Relaxed structures: Ga5As3Se3

In Ga5As3Se3, a fraction x of the As atoms was replaced by Sb. Every composition used one cell of 11 atoms with 3 of these sites, and the atoms and the lattice relaxed.

Ga5As3Se3 (Pmm2), relaxed in HSE06 (our DFT code):
{"group": "Pmm2", "cell": {"a": 3.962, "b": 11.865, "c": 5.68}, "sites": [["As", "1c", 0.5, 0, 0.2544], ["As", "2g", 0, 0.1713, 0.7574], ["Ga", "1a", 0, 0, 0.0009], ["Ga", "2g", 0, 0.3408, 0.0095], ["Ga", "2h", 0.5, 0.1685, 0.5043], ["Se", "1b", 0, 0.5, 0.7645], ["Se", "2h", 0.5, 0.3421, 0.2747]]}

Ga5As3Se3 (Pmm2), relaxed in PBEsol (our DFT code):
{"group": "Pmm2", "cell": {"a": 3.94, "b": 11.788, "c": 5.616}, "sites": [["As", "1c", 0.5, 0, 0.2548], ["As", "2g", 0, 0.1721, 0.7582], ["Ga", "1a", 0, 0, 0.0004], ["Ga", "2g", 0, 0.3422, 0.0095], ["Ga", "2h", 0.5, 0.17, 0.5036], ["Se", "1b", 0, 0.5, 0.7546], ["Se", "2h", 0.5, 0.3471, 0.2798]]}

Ga5As3Se3 (Pmm2), relaxed in HISS (our DFT code):
{"group": "Pmm2", "cell": {"a": 3.933, "b": 11.774, "c": 5.631}, "sites": [["As", "1c", 0.5, 0, 0.2551], ["As", "2g", 0, 0.1713, 0.7579], ["Ga", "1a", 0, 0, 0.0017], ["Ga", "2g", 0, 0.3409, 0.0092], ["Ga", "2h", 0.5, 0.1686, 0.505], ["Se", "1b", 0, 0.5, 0.7632], ["Se", "2h", 0.5, 0.3419, 0.2739]]}

Ga5As3Se3 (Pmm2), relaxed in LDA (CP2K):
{"group": "Pmm2", "cell": {"a": 3.913, "b": 11.701, "c": 5.567}, "sites": [["As", "1c", 0.5, 0, 0.2551], ["As", "2g", 0, 0.1721, 0.7584], ["Ga", "1a", 0, 0, 0.0006], ["Ga", "2g", 0, 0.3425, 0.0094], ["Ga", "2h", 0.5, 0.1706, 0.5034], ["Se", "1b", 0, 0.5, 0.751], ["Se", "2h", 0.5, 0.3488, 0.2814]]}

Ga5SbAs2Se3 (Pmm2), relaxed in PBEsol (our DFT code):
{"group": "Pmm2", "cell": {"a": 4.006, "b": 11.905, "c": 5.728}, "sites": [["As", "2g", 0, 0.178, 0.7568], ["Ga", "1a", 0, 0, 0.9725], ["Ga", "2g", 0, 0.3433, 0.0154], ["Ga", "2h", 0.5, 0.1819, 0.5107], ["Sb", "1c", 0.5, 0, 0.2548], ["Se", "1b", 0, 0.5, 0.7644], ["Se", "2h", 0.5, 0.3524, 0.2771]]}

Ga5SbAs2Se3 (Pmm2), relaxed in r2SCAN (our DFT code):
{"group": "Pmm2", "cell": {"a": 4.021, "b": 11.956, "c": 5.77}, "sites": [["As", "2g", 0, 0.1774, 0.7562], ["Ga", "1a", 0, 0, 0.9736], ["Ga", "2g", 0, 0.3421, 0.0147], ["Ga", "2h", 0.5, 0.1805, 0.5117], ["Sb", "1c", 0.5, 0, 0.2541], ["Se", "1b", 0, 0.5, 0.7718], ["Se", "2h", 0.5, 0.3482, 0.2734]]}

Ga5SbAs2Se3 (Pmm2), relaxed in HISS (our DFT code):
{"group": "Pmm2", "cell": {"a": 3.998, "b": 11.884, "c": 5.751}, "sites": [["As", "2g", 0, 0.1773, 0.7565], ["Ga", "1a", 0, 0, 0.9743], ["Ga", "2g", 0, 0.3421, 0.015], ["Ga", "2h", 0.5, 0.1803, 0.5121], ["Sb", "1c", 0.5, 0, 0.2545], ["Se", "1b", 0, 0.5, 0.773], ["Se", "2h", 0.5, 0.347, 0.2714]]}

Ga5SbAs2Se3 (Pmm2), relaxed in LDA (CP2K):
{"group": "Pmm2", "cell": {"a": 3.977, "b": 11.816, "c": 5.672}, "sites": [["As", "2g", 0, 0.178, 0.757], ["Ga", "1a", 0, 0, 0.9735], ["Ga", "2g", 0, 0.3437, 0.0153], ["Ga", "2h", 0.5, 0.1821, 0.5102], ["Sb", "1c", 0.5, 0, 0.2548], ["Se", "1b", 0, 0.5, 0.7604], ["Se", "2h", 0.5, 0.3539, 0.279]]}

Ga5Sb2AsSe3 (Pmm2), relaxed in PBEsol (our DFT code):
{"group": "Pmm2", "cell": {"a": 4.076, "b": 12.249, "c": 5.838}, "sites": [["As", "1c", 0.5, 0, 0.2484], ["Ga", "1a", 0, 0, 0.0105], ["Ga", "2g", 0, 0.347, 0.0229], ["Ga", "2h", 0.5, 0.1676, 0.4811], ["Sb", "2g", 0, 0.1748, 0.7544], ["Se", "1b", 0, 0.5, 0.7827], ["Se", "2h", 0.5, 0.3423, 0.2767]]}

Ga5Sb3Se3 (Pmm2), relaxed in HSE06 (our DFT code):
{"group": "Pmm2", "cell": {"a": 4.166, "b": 12.434, "c": 6.017}, "sites": [["Ga", "1a", 0, 0, 0.9858], ["Ga", "2g", 0, 0.3466, 0.0273], ["Ga", "2h", 0.5, 0.1787, 0.4894], ["Sb", "1c", 0.5, 0, 0.2489], ["Sb", "2g", 0, 0.1796, 0.7526], ["Se", "1b", 0, 0.5, 0.8], ["Se", "2h", 0.5, 0.3438, 0.2693]]}

Ga5Sb3Se3 (Pmm2), relaxed in LDA (CP2K):
{"group": "Pmm2", "cell": {"a": 4.109, "b": 12.242, "c": 5.872}, "sites": [["Ga", "1a", 0, 0, 0.9855], ["Ga", "2g", 0, 0.3489, 0.0268], ["Ga", "2h", 0.5, 0.1811, 0.4888], ["Sb", "1c", 0.5, 0, 0.2506], ["Sb", "2g", 0, 0.1805, 0.7541], ["Se", "1b", 0, 0.5, 0.7838], ["Se", "2h", 0.5, 0.3513, 0.2763]]}
